Relaxed point defects in ScInNa2S4 (P2/m)

Each is one defect in a periodic cell, named by the atoms that it adds and removes. Nearby atoms may have rearranged, and its site needn't be the most stable one. Unless it was free, the lattice is the bulk crystal's, which may come from another functional.

One S vacancy (In6Na12S23Sc6, charge +2), loosely relaxed in r2SCAN:
47
Lattice="6.5903 -7.5706 0 2.2297 7.5706 -6.6075 4.3606 7.5706 6.6075" pbc="T T T"
S 3.369 5.696 -5.176
S 6.604 3.859 -5.146
Na 7.674 -1.866 -3.356
Na 7.678 1.918 -3.326
Na 4.406 3.784 -3.308
Na 4.346 7.556 -3.258
Na 4.427 11.364 -3.277
Na 7.806 5.535 -3.202
S 8.845 0.013 -1.525
S 2.125 3.91 -1.513
S 5.557 5.652 -1.459
S 8.79 7.533 -1.46
S 5.56 9.438 -1.476
S 2.245 0.022 -1.373
S 5.481 1.828 -1.355
S 8.79 3.724 -1.415
S 5.56 13.254 -1.442
S 5.468 -1.808 -1.343
In 3.181 -2.064 -0.163
In 3.172 2.09 -0.179
Sc 6.842 0.007 -0.145
Sc 6.565 -3.759 0.038
In 9.945 1.906 0.019
Sc 6.608 3.776 0.034
In 3.343 5.685 0.02
In 9.888 5.664 0.004
Sc 6.614 7.559 0.001
Sc 13.15 7.576 0.013
In 9.885 9.436 0.005
Sc 6.577 11.338 -0.003
S 1.117 1.905 1.444
S 4.365 3.708 1.444
S 4.394 7.568 1.437
S 7.658 9.467 1.447
S 7.626 -1.84 1.456
S 7.613 1.83 1.462
S 11.004 3.798 1.46
S 7.64 5.659 1.472
S 10.989 7.584 1.467
Na 8.796 0.003 3.33
Na 5.52 1.923 3.331
Na 8.792 3.767 3.293
Na 5.451 5.685 3.284
Na 8.753 7.577 3.288
Na 5.466 9.468 3.285
S 6.521 3.711 5.085
S 9.913 1.92 5.181

One S vacancy (In6Na12S23Sc6, charge -2), relaxed in r2SCAN:
47
Lattice="6.5903 -7.5706 0 2.2297 7.5706 -6.6075 4.3606 7.5706 6.6075" pbc="T T T"
S 6.721 3.769 -5.088
S 3.193 5.694 -5.117
Na 7.705 -1.951 -3.311
Na 7.705 1.877 -3.334
Na 4.396 3.765 -3.31
Na 7.75 5.612 -3.278
Na 4.357 7.563 -3.334
S 5.614 -1.878 -1.493
S 8.82 -0.017 -1.516
S 5.615 1.88 -1.5
S 5.547 5.676 -1.507
S 12.074 5.667 -1.482
S 8.729 7.595 -1.508
S 5.55 9.462 -1.497
S 2.208 3.72 -1.379
S 8.763 3.78 -1.449
Sc 6.708 -0.004 -0.201
Sc 6.599 -3.811 0.003
In 9.909 1.899 -0.007
Sc 6.569 3.777 -0.012
In 3.317 5.593 -0.003
In 9.883 5.692 -0.01
Sc 6.597 7.572 -0.033
In 9.894 9.524 0.017
Sc 6.616 11.395 -0.012
In 3.391 -1.634 0.19
In 3.402 1.583 0.199
S 7.609 -1.844 1.441
S 7.596 1.844 1.437
S 7.659 5.677 1.431
S 4.407 7.553 1.409
S 10.967 7.568 1.436
S 7.639 9.458 1.444
S 7.578 -5.712 1.487
S 10.997 3.746 1.453
S 4.503 3.827 1.513
Na 8.766 0.008 3.29
Na 2.179 3.77 3.263
Na 8.751 3.817 3.319
Na 5.481 5.692 3.308
Na 8.718 7.567 3.321
Na 5.464 9.483 3.303
Na 5.544 2.031 3.377
S 6.378 7.58 5.047
S 9.847 1.916 5.129
S 6.556 3.867 5.22
Sc 10.937 0.004 6.568

One S vacancy (In6Na12S23Sc6, charge -1, atomic moments summing to 0.7 μB), relaxed in r2SCAN:
47
Lattice="6.5903 -7.5706 0 2.2297 7.5706 -6.6075 4.3606 7.5706 6.6075" pbc="T T T"
S 6.688 3.806 -5.108
S 3.223 5.707 -5.125
Na 7.709 -1.944 -3.314
Na 7.697 1.886 -3.335
Na 4.396 3.766 -3.307
Na 7.757 5.604 -3.271
Na 4.369 7.571 -3.325
S 5.601 -1.871 -1.482
S 8.829 -0.02 -1.509
S 5.59 1.865 -1.489
S 5.551 5.669 -1.498
S 12.076 5.661 -1.475
S 8.743 7.591 -1.5
S 5.555 9.468 -1.492
S 2.227 3.707 -1.371
S 8.779 3.769 -1.438
Sc 6.716 -0.004 -0.176
Sc 6.596 -3.798 0.004
In 9.913 1.897 -0.002
Sc 6.566 3.761 -0.008
In 3.317 5.594 -0.002
In 9.881 5.694 -0.005
Sc 6.602 7.574 -0.031
In 9.889 9.522 0.015
Sc 6.617 11.394 -0.002
In 3.385 -1.625 0.162
In 3.382 1.594 0.158
S 7.611 -1.843 1.444
S 7.602 1.841 1.443
S 7.65 5.669 1.427
S 4.389 7.544 1.4
S 10.953 7.583 1.431
S 7.637 9.465 1.443
S 7.596 -5.71 1.474
S 4.463 3.782 1.495
S 10.99 3.759 1.451
Na 8.772 0.008 3.297
Na 2.176 3.771 3.27
Na 8.76 3.819 3.318
Na 5.463 5.669 3.294
Na 8.717 7.564 3.309
Na 5.456 9.482 3.294
Na 5.561 2.034 3.392
S 6.386 7.571 5.033
S 9.854 1.921 5.137
S 6.583 3.882 5.236
Sc 10.931 0.002 6.56

One Sc vacancy (In6Na12S24Sc5, charge -3), relaxed in r2SCAN:
47
Lattice="6.5903 -7.5706 0 2.2297 7.5706 -6.6075 4.3606 7.5706 6.6075" pbc="T T T"
S 6.655 3.82 -5.161
S 3.363 5.539 -5.069
Na 7.726 -1.84 -3.384
Na 7.737 1.861 -3.388
Na 4.355 7.564 -3.397
Na 4.415 0.007 -3.313
Na 4.43 3.717 -3.321
Na 7.719 5.667 -3.321
S 2.343 -0.006 -1.511
S 8.79 0.011 -1.463
S 5.57 1.914 -1.452
S 2.199 3.812 -1.485
S 5.528 5.666 -1.468
S 8.761 7.556 -1.496
S 5.476 13.115 -1.531
S 5.571 -1.861 -1.43
S 8.774 3.793 -1.438
S 5.524 9.412 -1.448
Sc 6.587 -3.877 -0.021
In 3.188 -1.855 0.011
Sc 6.574 0 -0.007
In 3.169 1.842 0.014
In 9.899 1.902 -0.009
Sc 6.595 3.787 -0.005
In 3.288 5.668 -0.001
In 10.017 5.728 -0.023
Sc 6.617 7.57 -0.003
In 10.001 9.426 -0.024
Sc 6.604 11.449 0.011
S 7.665 -1.842 1.439
S 4.416 3.778 1.427
S 7.62 5.659 1.444
S 7.617 9.432 1.418
S 7.711 -5.544 1.521
S 4.427 0.014 1.484
S 7.661 1.906 1.457
S 10.99 3.758 1.474
S 4.401 7.559 1.451
S 10.849 7.576 1.5
Na 5.47 1.904 3.307
Na 2.184 3.786 3.298
Na 8.762 3.855 3.312
Na 8.834 0.009 3.389
Na 5.451 5.711 3.38
Na 5.465 9.408 3.372
S 9.828 2.034 5.06
S 6.534 3.752 5.149

One interstitial S atom (In6Na12S25Sc6, charge -2), relaxed in r2SCAN:
49
Lattice="6.5903 -7.5706 0 2.2297 7.5706 -6.6075 4.3606 7.5706 6.6075" pbc="T T T"
S 6.321 3.787 -5.376
S 3.248 5.655 -5.202
S 8.87 3.822 -3.907
Na 7.73 -1.889 -3.276
Na 4.443 0.004 -3.301
Na 7.553 1.748 -3.311
Na 4.379 3.81 -3.335
Na 7.55 5.879 -3.27
Na 4.421 7.552 -3.338
S 8.827 0.116 -1.576
S 5.564 -1.9 -1.465
S 5.553 1.968 -1.498
S 2.188 3.78 -1.468
S 12.076 5.627 -1.459
S 5.562 5.682 -1.436
S 8.752 7.527 -1.431
S 5.527 9.414 -1.412
S 8.785 3.812 -1.035
In 3.236 -1.891 -0.172
Sc 6.621 0.007 -0.084
In 3.359 1.87 -0.128
In 3.347 5.701 -0.134
In 9.818 9.469 -0.147
Sc 6.576 11.344 0.004
In 9.875 1.868 0.114
Sc 6.596 3.785 0.139
In 9.91 5.683 0.15
Sc 6.594 7.59 0.072
Sc 6.626 -3.776 0.33
S 1.286 1.584 1.244
S 7.906 -1.588 1.266
S 4.436 -0.048 1.365
S 4.398 3.782 1.449
S 10.995 7.586 1.435
S 7.595 1.865 1.545
S 4.425 7.602 1.484
S 7.626 9.459 1.468
S 11.062 3.781 1.569
S 7.593 5.741 1.567
Na 5.419 1.832 3.265
Na 5.397 5.665 3.262
Na 5.466 9.485 3.339
Na 8.763 -0.001 3.356
Na 2.486 3.704 3.377
Na 8.769 3.784 3.35
S 6.395 3.751 4.99
S 6.553 7.498 4.971
S 9.89 1.892 5.163
Sc 4.366 7.538 6.507

One interstitial Sc atom (In6Na12S24Sc7, charge +3), loosely relaxed in r2SCAN:
49
Lattice="6.5903 -7.5706 0 2.2297 7.5706 -6.6075 4.3606 7.5706 6.6075" pbc="T T T"
S 3.258 5.65 -5.192
S 6.664 3.802 -5.129
Na 4.42 3.774 -3.357
Na 4.416 7.506 -3.38
Na 7.673 -1.904 -3.349
Na 4.482 0.017 -3.293
Na 7.619 1.888 -3.349
Na 7.704 5.708 -3.314
Na 10.715 3.216 -3.116
S 5.572 13.188 -1.575
S 2.222 -0.024 -1.455
S 8.741 0.092 -1.492
S 2.175 3.757 -1.48
S 8.73 3.826 -1.474
S 5.558 5.699 -1.494
S 5.57 -1.869 -1.417
S 5.489 1.959 -1.428
S 8.763 7.55 -1.422
S 5.509 9.37 -1.365
In 3.303 5.714 -0.465
Sc 6.544 -3.819 -0.032
In 3.31 -1.906 0.039
Sc 0.044 -0.002 -0.024
Sc 6.512 0.093 -0.032
In 3.253 1.839 -0.035
In 9.816 1.959 -0.003
Sc 6.623 3.832 -0.031
In 9.852 5.672 0.004
Sc 6.67 7.557 0.02
Sc 6.654 11.254 0.038
In 9.916 9.447 0.064
S 1.045 1.859 1.403
S 7.599 1.963 1.422
S 10.992 3.78 1.389
S 7.69 5.67 1.447
S 11.023 7.533 1.385
S 7.69 -1.863 1.485
S 4.402 0.038 1.469
S 4.368 3.842 1.499
S 4.363 7.518 1.495
S 7.65 9.423 1.503
Sc 3.251 5.68 2.584
Na 8.875 3.836 3.307
Na 5.491 9.448 3.297
Na 5.393 1.898 3.352
Na 8.442 0.55 3.467
Na 6.052 5.592 3.477
S 9.946 1.907 5.152
S 6.609 3.689 5.206

One interstitial In atom (In7Na12S24Sc6, charge +3), relaxed in r2SCAN:
49
Lattice="6.5903 -7.5706 0 2.2297 7.5706 -6.6075 4.3606 7.5706 6.6075" pbc="T T T"
S 3.248 5.651 -5.211
S 6.65 3.798 -5.141
Na 7.67 -1.906 -3.355
Na 7.609 1.897 -3.357
Na 4.423 3.773 -3.359
Na 4.418 7.511 -3.387
Na 4.486 0.02 -3.288
Na 7.698 5.698 -3.324
Na 10.738 3.228 -3.106
S 5.562 13.198 -1.591
S 2.222 -0.015 -1.464
S 8.73 0.107 -1.514
S 2.178 3.761 -1.474
S 8.725 3.822 -1.478
S 5.585 5.691 -1.505
S 5.574 -1.869 -1.405
S 5.49 1.961 -1.417
S 8.766 7.547 -1.427
S 5.503 9.358 -1.354
In 3.318 5.739 -0.518
Sc 6.557 -3.809 -0.01
In 3.306 -1.904 0.032
Sc 0.054 0.026 -0.032
Sc 6.525 0.09 -0.012
In 3.254 1.843 -0.019
In 9.806 1.967 0.005
Sc 6.62 3.824 -0.015
In 9.831 5.668 0.004
Sc 6.674 7.551 0.027
Sc 6.665 11.237 0.028
In 9.924 9.447 0.055
S 1.044 1.866 1.418
S 7.608 1.959 1.43
S 11.005 3.796 1.379
S 11.027 7.522 1.372
S 7.629 -1.859 1.511
S 4.394 0.028 1.463
S 4.395 3.786 1.523
S 7.676 5.671 1.459
S 4.367 7.543 1.477
S 7.658 9.424 1.499
In 3.235 5.67 2.582
Na 8.877 3.837 3.31
Na 5.495 9.448 3.283
Na 5.397 1.873 3.35
Na 8.464 0.54 3.458
Na 6.015 5.587 3.475
S 9.957 1.918 5.147
S 6.608 3.687 5.194

One interstitial In atom (In7Na12S24Sc6, charge +1), loosely relaxed in r2SCAN:
49
Lattice="6.5903 -7.5706 0 2.2297 7.5706 -6.6075 4.3606 7.5706 6.6075" pbc="T T T"
S 3.23 5.669 -5.235
S 6.591 3.787 -5.136
Na 7.643 -1.884 -3.375
Na 7.605 1.931 -3.372
Na 4.406 7.556 -3.393
Na 4.457 0.028 -3.304
Na 4.414 3.761 -3.338
Na 7.601 5.66 -3.217
Na 10.799 3.408 -3.103
S 8.659 0.158 -1.579
S 2.095 3.702 -1.492
S 5.546 -1.878 -1.441
S 2.228 0.031 -1.439
S 5.496 1.934 -1.4
S 8.728 3.753 -1.42
S 5.633 5.669 -1.442
S 8.754 7.548 -1.387
S 5.519 9.356 -1.398
In 3.241 5.739 -0.694
In 9.867 5.649 -0.056
Sc 6.638 11.295 -0.076
Sc 6.535 -3.764 0.045
In 3.294 -1.888 0.015
Sc 6.53 0.018 0.03
In 9.902 9.462 0.039
In 3.298 1.897 0.054
In 9.887 1.888 0.054
Sc 6.609 3.765 0.076
Sc 6.619 7.556 0.101
S 7.624 -5.686 1.435
S 11.052 3.84 1.356
S 11.041 7.504 1.363
S 4.371 -0.001 1.474
S 7.696 1.855 1.466
S 7.7 5.663 1.488
S 7.685 9.492 1.454
S 7.338 -1.888 1.666
S 4.589 3.531 1.741
S 4.59 7.805 1.725
In 3.292 5.661 1.967
Na 8.843 3.792 3.286
Na 5.506 1.736 3.435
Na 5.545 9.566 3.36
Na 8.579 0.314 3.506
Na 5.891 5.683 3.462
S 3.333 5.659 4.785
S 9.897 1.947 5.17
S 6.595 3.75 5.15
Sc 4.388 7.608 6.525

One interstitial In atom (In7Na12S24Sc6, charge +2, atomic moments summing to 0.7 μB), relaxed in r2SCAN:
49
Lattice="6.5903 -7.5706 0 2.2297 7.5706 -6.6075 4.3606 7.5706 6.6075" pbc="T T T"
S 3.235 5.66 -5.23
S 6.624 3.796 -5.135
Na 7.649 -1.896 -3.374
Na 7.605 1.919 -3.368
Na 4.42 3.768 -3.351
Na 4.411 7.537 -3.395
Na 4.475 0.018 -3.291
Na 7.651 5.695 -3.266
Na 10.764 3.322 -3.103
S 8.688 0.141 -1.552
S 2.126 3.715 -1.494
S 5.612 5.679 -1.464
S 5.562 -1.873 -1.42
S 2.23 0.012 -1.45
S 5.494 1.944 -1.406
S 8.721 3.784 -1.446
S 8.753 7.549 -1.398
S 5.508 9.357 -1.377
In 3.263 5.734 -0.649
Sc 6.55 -3.789 0.014
In 3.303 -1.892 0.025
Sc 6.533 0.058 0.008
In 3.278 1.871 0.017
In 9.845 1.925 0.032
Sc 6.613 3.788 0.039
In 9.845 5.656 -0.032
In 9.909 9.458 0.049
Sc 6.647 11.269 -0.037
Sc 6.635 7.554 0.073
S 7.627 -5.7 1.422
S 11.03 3.823 1.36
S 11.034 7.512 1.359
S 4.388 0.012 1.472
S 7.657 1.904 1.458
S 7.686 5.667 1.477
S 7.67 9.466 1.476
S 7.48 -1.875 1.604
S 4.494 7.716 1.645
S 4.507 3.613 1.67
In 3.282 5.658 2.236
Na 8.864 3.817 3.308
Na 5.519 9.52 3.329
Na 5.462 1.794 3.419
Na 8.526 0.401 3.495
Na 5.95 5.641 3.472
S 3.329 5.65 4.837
S 9.919 1.936 5.163
S 6.604 3.725 5.175
Sc 4.399 7.598 6.537

S in place of one Na atom (In6Na11S25Sc6, charge +1), loosely relaxed in r2SCAN:
48
Lattice="6.5903 -7.5706 0 2.2297 7.5706 -6.6075 4.3606 7.5706 6.6075" pbc="T T T"
S 6.548 3.898 -5.21
S 3.218 5.728 -5.187
S 6.726 0.232 -5.121
S 8.063 1.282 -3.945
Na 7.756 -1.863 -3.265
Na 4.407 0.036 -3.323
Na 4.443 3.792 -3.296
Na 10.981 3.76 -3.297
Na 7.663 5.618 -3.273
Na 4.355 7.531 -3.255
S 5.544 -1.822 -1.514
S 2.202 0.016 -1.477
S 5.67 1.881 -1.526
S 8.743 3.627 -1.528
S 12.077 5.672 -1.479
S 5.543 5.665 -1.413
S 8.837 7.556 -1.355
S 5.529 9.443 -1.444
S 8.847 -0.138 -1.257
S 2.174 3.69 -1.308
In 3.579 1.871 -0.177
In 9.77 5.457 -0.187
Sc 6.467 -3.668 -0.054
In 3.259 -1.866 -0.017
Sc 6.622 -0.005 0.043
In 9.892 1.832 0.048
Sc 6.618 3.777 -0.01
Sc 6.56 7.566 0.037
In 9.83 9.597 -0.045
Sc 6.582 11.338 0.004
In 3.3 5.637 0.146
S 4.34 0.04 1.443
S 10.967 3.834 1.429
S 7.708 5.681 1.446
S 7.399 -5.652 1.471
S 7.569 -1.928 1.528
S 7.634 1.898 1.485
S 4.395 3.746 1.482
S 7.628 9.496 1.47
S 4.445 7.576 1.555
Na 8.741 0.01 3.293
Na 5.467 1.857 3.326
Na 8.758 3.796 3.294
Na 5.491 5.661 3.269
Na 5.46 9.515 3.318
S 9.87 1.907 5.138
S 6.492 3.818 5.097
Sc 4.381 7.509 6.434

S in place of one Na atom (In6Na11S25Sc6, charge +3), loosely relaxed in r2SCAN:
48
Lattice="6.5903 -7.5706 0 2.2297 7.5706 -6.6075 4.3606 7.5706 6.6075" pbc="T T T"
S 3.336 5.669 -5.173
S 6.798 0.209 -4.891
S 9.588 1.862 -4.896
S 6.789 3.502 -4.895
S 7.725 1.853 -4.008
Na 7.739 -1.95 -3.251
Na 4.388 3.787 -3.254
Na 7.707 5.709 -3.288
Na 4.44 7.507 -3.219
S 8.746 3.66 -1.556
S 2.115 0.155 -1.48
S 5.66 1.852 -1.533
S 5.563 9.453 -1.454
S 5.456 -1.939 -1.384
S 8.803 -0.099 -1.436
S 2.18 3.704 -1.392
S 5.555 5.65 -1.444
S 12.077 5.701 -1.406
S 8.809 7.51 -1.435
In 3.165 -1.7 -0.154
In 3.605 1.913 -0.193
In 9.745 5.457 -0.191
In 9.753 9.467 -0.167
Sc 6.636 -3.697 -0.057
Sc 6.658 -0.006 0.018
In 9.875 1.839 -0.035
Sc 6.625 3.769 -0.016
In 3.319 5.67 0.022
Sc 6.562 7.544 0.008
Sc 6.562 11.304 0.026
S 4.324 -0.002 1.406
S 4.378 3.739 1.426
S 10.96 3.844 1.427
S 7.715 5.67 1.433
S 7.72 9.46 1.445
S 7.63 -1.925 1.482
S 7.641 1.877 1.459
S 4.407 7.587 1.466
Na 5.462 5.683 3.247
Na 8.772 0.015 3.285
Na 5.465 1.878 3.287
Na 2.225 3.799 3.338
Na 8.76 3.758 3.285
Na 8.736 7.55 3.309
Na 5.398 9.522 3.258
S 6.551 3.868 5.164
S 9.827 1.893 5.288
Sc 4.369 7.479 6.534

S in place of one Na atom (In6Na11S25Sc6, charge -1), loosely relaxed in r2SCAN:
48
Lattice="6.5903 -7.5706 0 2.2297 7.5706 -6.6075 4.3606 7.5706 6.6075" pbc="T T T"
S 6.629 3.815 -5.217
S 3.306 5.693 -5.187
Na 7.753 5.629 -3.35
Na 7.732 -1.824 -3.317
Na 4.482 3.824 -3.337
Na 10.948 3.783 -3.327
Na 4.434 7.581 -3.323
S 6.461 1.347 -2.526
S 5.54 -1.907 -1.512
S 2.206 -0.017 -1.479
S 2.175 3.771 -1.455
S 8.813 7.592 -1.492
S 5.589 9.48 -1.496
S 5.599 13.223 -1.547
S 8.995 -0.127 -1.405
S 8.838 3.819 -1.426
S 5.653 5.721 -1.449
S 5.331 2.256 -1.095
Sc 6.641 0.121 -0.257
In 9.96 5.657 -0.089
Sc 6.593 -3.729 -0.021
In 3.337 -1.912 -0.026
In 9.948 1.874 -0.026
In 3.356 5.647 0.033
Sc 6.638 7.619 -0.022
In 9.943 9.459 -0.014
Sc 6.644 11.371 -0.04
In 3.058 1.833 0.137
Sc 6.743 3.944 0.101
S 11.01 7.473 1.308
S 7.648 -1.848 1.397
S 4.423 -0.009 1.405
S 7.723 1.911 1.406
S 11.062 3.779 1.422
S 7.702 9.5 1.441
S 7.559 -5.683 1.486
S 4.416 3.791 1.456
S 7.686 5.75 1.513
S 4.492 7.599 1.476
Na 8.797 0.006 3.241
Na 5.527 1.858 3.243
Na 8.717 7.52 3.239
Na 8.847 3.776 3.283
Na 5.498 5.668 3.288
Na 5.529 9.486 3.287
S 9.94 1.894 5.106
S 6.588 3.766 5.104
Sc 4.351 7.562 6.556

S in place of one Na atom (In6Na11S25Sc6, charge +2, atomic moments summing to 0.7 μB), loosely relaxed in r2SCAN:
48
Lattice="6.5903 -7.5706 0 2.2297 7.5706 -6.6075 4.3606 7.5706 6.6075" pbc="T T T"
S 6.553 3.866 -5.203
S 3.241 5.7 -5.155
S 6.808 0.205 -4.93
S 9.594 1.864 -4.945
S 7.908 1.545 -3.856
Na 4.442 3.79 -3.295
Na 7.675 5.658 -3.306
Na 7.749 -1.983 -3.245
Na 4.445 7.513 -3.249
S 8.744 3.662 -1.56
S 5.521 -1.868 -1.491
S 5.663 1.871 -1.539
S 8.83 -0.114 -1.401
S 2.184 0.05 -1.439
S 5.55 5.665 -1.433
S 12.068 5.692 -1.432
S 8.844 7.561 -1.356
S 5.545 9.449 -1.448
S 2.166 3.675 -1.33
In 3.596 1.887 -0.197
In 9.751 5.456 -0.193
In 9.809 9.584 -0.064
Sc 6.494 -3.669 -0.046
In 3.247 -1.85 -0.014
Sc 6.631 -0.002 0.007
In 9.883 1.842 -0.013
Sc 6.622 3.774 -0.022
Sc 6.564 7.565 0.019
Sc 6.579 11.327 0.017
In 3.312 5.632 0.055
S 4.358 0.049 1.415
S 7.647 1.884 1.449
S 4.399 3.742 1.44
S 10.951 3.83 1.418
S 7.704 5.67 1.427
S 7.61 -1.914 1.476
S 4.404 7.567 1.481
S 7.647 9.475 1.472
Na 8.751 0.015 3.291
Na 5.48 1.872 3.313
Na 2.215 3.785 3.323
Na 8.743 3.777 3.289
Na 5.485 5.676 3.261
Na 8.738 7.569 3.293
Na 5.425 9.484 3.3
S 6.498 3.842 5.12
S 9.858 1.888 5.216
Sc 4.389 7.486 6.485

S in place of one Sc atom (In6Na12S25Sc5, charge -1), relaxed in r2SCAN:
48
Lattice="6.5903 -7.5706 0 2.2297 7.5706 -6.6075 4.3606 7.5706 6.6075" pbc="T T T"
S 8.7 -0.248 -5.408
S 6.548 3.852 -5.196
S 3.112 5.492 -5.083
Na 7.772 1.885 -3.377
Na 4.34 7.631 -3.371
Na 7.719 5.68 -3.347
Na 7.644 -2.024 -3.201
Na 4.373 0.022 -3.245
Na 4.439 3.73 -3.248
S 5.488 13.129 -1.551
S 5.572 -1.844 -1.472
S 2.28 0.017 -1.461
S 8.783 -0.008 -1.459
S 5.577 1.912 -1.474
S 8.76 3.744 -1.506
S 2.209 3.803 -1.489
S 5.55 5.684 -1.491
S 8.801 7.577 -1.509
S 5.528 9.378 -1.514
In 3.334 -1.831 -0.151
In 9.95 5.604 -0.181
In 9.909 9.563 -0.191
Sc 6.491 11.308 -0.17
Sc 6.6 -3.796 -0.013
Sc 6.578 0.026 0.003
In 3.231 1.881 -0.011
In 9.868 1.857 -0.014
Sc 6.602 3.794 -0.026
In 3.297 5.672 0.003
Sc 6.626 7.548 -0.032
S 7.657 -1.793 1.435
S 7.642 1.916 1.448
S 10.989 3.694 1.405
S 4.455 3.81 1.413
S 7.719 5.698 1.398
S 4.439 7.569 1.434
S 7.749 9.46 1.364
S 7.805 -5.312 1.538
S 4.374 -0.008 1.454
S 10.985 7.335 1.526
Na 5.466 1.89 3.258
Na 8.768 3.818 3.264
Na 2.237 3.881 3.295
Na 5.47 5.756 3.313
Na 8.856 0.04 3.358
Na 5.458 9.416 3.357
S 9.82 2.033 5.123
S 6.49 3.853 5.07

S in place of one Sc atom (In6Na12S25Sc5, charge -3), loosely relaxed in r2SCAN:
48
Lattice="6.5903 -7.5706 0 2.2297 7.5706 -6.6075 4.3606 7.5706 6.6075" pbc="T T T"
S 6.711 3.838 -5.118
S 3.476 5.521 -4.908
Na 7.741 1.85 -3.361
Na 7.774 -1.831 -3.339
Na 4.46 0.061 -3.291
Na 4.476 3.684 -3.257
Na 7.765 5.696 -3.271
Na 4.391 7.589 -3.346
S 11.423 5.291 -1.563
S 2.481 0.026 -1.47
S 2.227 3.816 -1.453
S 5.605 -1.838 -1.413
S 8.806 0.041 -1.432
S 5.583 1.912 -1.414
S 8.687 3.736 -1.445
S 5.546 5.695 -1.43
S 8.724 7.611 -1.447
S 5.521 9.481 -1.45
Sc 6.594 -3.871 -0.032
Sc 6.603 -0.007 0.029
In 9.92 1.961 0.014
Sc 6.584 3.772 -0.012
In 3.306 5.7 -0.005
Sc 6.595 7.691 -0.012
In 9.987 9.473 0.009
Sc 6.616 11.681 -0.026
In 3.24 -1.849 0.095
In 3.209 1.859 0.062
In 9.777 5.782 0.228
S 1.076 1.921 1.443
S 7.623 9.508 1.419
S 7.702 -1.85 1.456
S 4.48 0.035 1.542
S 7.674 1.935 1.484
S 4.415 3.791 1.473
S 11.004 3.802 1.526
S 7.597 5.695 1.483
S 4.407 7.596 1.461
S 10.87 7.612 1.524
Na 2.111 3.623 3.116
Na 5.585 5.651 3.222
Na 8.778 3.901 3.339
Na 8.832 0.065 3.395
Na 5.503 1.922 3.355
Na 5.468 9.411 3.404
S 9.802 2.107 5.049
S 6.576 3.775 5.192
S 4.307 6.414 5.366

S in place of one Sc atom (In6Na12S25Sc5, charge -2, atomic moments summing to 0.7 μB), relaxed in r2SCAN:
48
Lattice="6.5903 -7.5706 0 2.2297 7.5706 -6.6075 4.3606 7.5706 6.6075" pbc="T T T"
S 6.704 3.801 -5.14
S 3.506 5.513 -4.952
Na 7.771 -1.824 -3.364
Na 7.74 1.846 -3.362
Na 4.453 0.04 -3.311
Na 7.726 5.689 -3.294
Na 4.401 7.598 -3.349
Na 4.487 3.663 -3.25
S 11.638 5.477 -1.596
S 2.454 0.015 -1.499
S 2.228 3.818 -1.462
S 8.703 7.598 -1.452
S 5.602 -1.858 -1.432
S 8.805 0.044 -1.441
S 5.569 1.908 -1.419
S 8.737 3.805 -1.432
S 5.527 5.698 -1.44
S 5.518 9.491 -1.443
Sc 6.608 -3.898 -0.038
In 3.337 -1.882 0.032
Sc 6.605 -0.002 0.015
In 9.903 1.95 0.012
Sc 6.562 3.792 -0.009
In 3.289 5.701 0.008
Sc 6.566 7.657 0.004
In 10.015 9.437 -0.027
Sc 6.66 11.507 0.003
In 3.207 1.877 0.066
In 9.736 5.768 0.168
S 7.621 9.492 1.426
S 7.679 -1.856 1.457
S 4.467 0.029 1.507
S 1.088 1.928 1.463
S 7.659 1.948 1.459
S 4.407 3.803 1.472
S 11.002 3.833 1.459
S 7.555 5.696 1.498
S 4.387 7.595 1.485
S 10.837 7.588 1.509
Na 2.117 3.659 3.165
Na 8.722 0.129 3.308
Na 5.475 1.928 3.325
Na 8.779 3.877 3.319
Na 5.498 5.7 3.343
Na 5.478 9.467 3.359
S 9.83 2.046 5.026
S 6.578 3.765 5.163
S 4.407 6.433 5.856

S in place of one In atom (In5Na12S25Sc6, charge +1), relaxed in r2SCAN:
48
Lattice="6.5903 -7.5706 0 2.2297 7.5706 -6.6075 4.3606 7.5706 6.6075" pbc="T T T"
S 3.307 5.686 -5.155
S 6.667 3.797 -5.129
Na 7.706 -1.897 -3.336
Na 7.687 1.894 -3.285
Na 4.409 3.791 -3.315
Na 11 3.803 -3.285
Na 7.711 5.685 -3.275
Na 4.42 7.563 -3.282
S 5.554 -1.896 -1.467
S 8.754 -0.015 -1.478
S 8.76 3.761 -1.458
S 5.524 5.674 -1.451
S 5.534 9.464 -1.45
S 5.565 13.261 -1.473
S 2.266 0.134 -1.372
S 5.362 1.89 -1.355
S 2.251 3.658 -1.379
S 8.791 7.566 -1.435
Sc 6.598 -3.769 -0.018
In 3.31 -1.891 0.005
Sc 6.584 0.003 0.006
S 3.282 1.898 0.007
In 9.88 1.879 -0.005
Sc 6.577 3.783 0.008
In 3.285 5.675 -0.007
In 9.887 5.681 0
Sc 6.589 7.574 0.001
In 9.896 9.477 0.002
Sc 6.6 11.355 -0.002
S 1.269 1.892 1.333
S 4.331 0.135 1.372
S 7.647 1.888 1.446
S 4.325 3.657 1.377
S 10.986 3.791 1.432
S 7.653 9.469 1.449
S 7.627 -1.878 1.46
S 7.619 5.663 1.467
S 4.39 7.539 1.453
S 11.024 7.603 1.46
Na 8.77 0.019 3.308
Na 5.494 1.899 3.323
Na 8.776 3.772 3.296
Na 5.479 5.678 3.303
Na 8.772 7.565 3.28
Na 5.461 9.46 3.282
S 9.901 1.9 5.164
S 6.568 3.818 5.153
Sc 4.372 7.559 6.588
